Relaxed crystal structures

In2Se3 (R3m), relaxed in rev-vdW-DF2:
{"group": "R3m", "cell": {"a": 4.078, "c": 28.743}, "sites": [["Se", "3a", 0, 0, 0], ["In", "3a", 0, 0, 0.7093], ["Se", "3a", 0, 0, 0.7987], ["In", "3a", 0, 0, 0.5219], ["Se", "3a", 0, 0, 0.236]]}

InSe (R-3m), relaxed in rev-vdW-DF2:
{"group": "R-3m", "cell": {"a": 4.047, "c": 27.491}, "sites": [["In", "6c", 0, 0, 0.051], ["Se", "6c", 0, 0, 0.4313]]}

In2Se5 (C2), relaxed in rev-vdW-DF2:
{"group": "C2", "cell": {"a": 15.635, "b": 4.02, "c": 7.203, "beta": 118.72}, "sites": [["In", "4c", 0.8484, 0, 0.1845], ["Se", "4c", 0.7569, 0.5, 0.2498], ["Se", "4c", 0.0306, 0.01, 0.2823], ["Se", "2a", 0, 0.4297, 0]]}

InSe (C2/m), relaxed in rev-vdW-DF2:
{"group": "C2/m", "cell": {"a": 11.444, "b": 4.061, "c": 6.141, "beta": 122.19}, "sites": [["In", "4i", 0.1401, 0, 0.0823], ["Se", "4i", 0.8148, 0, 0.3191]]}
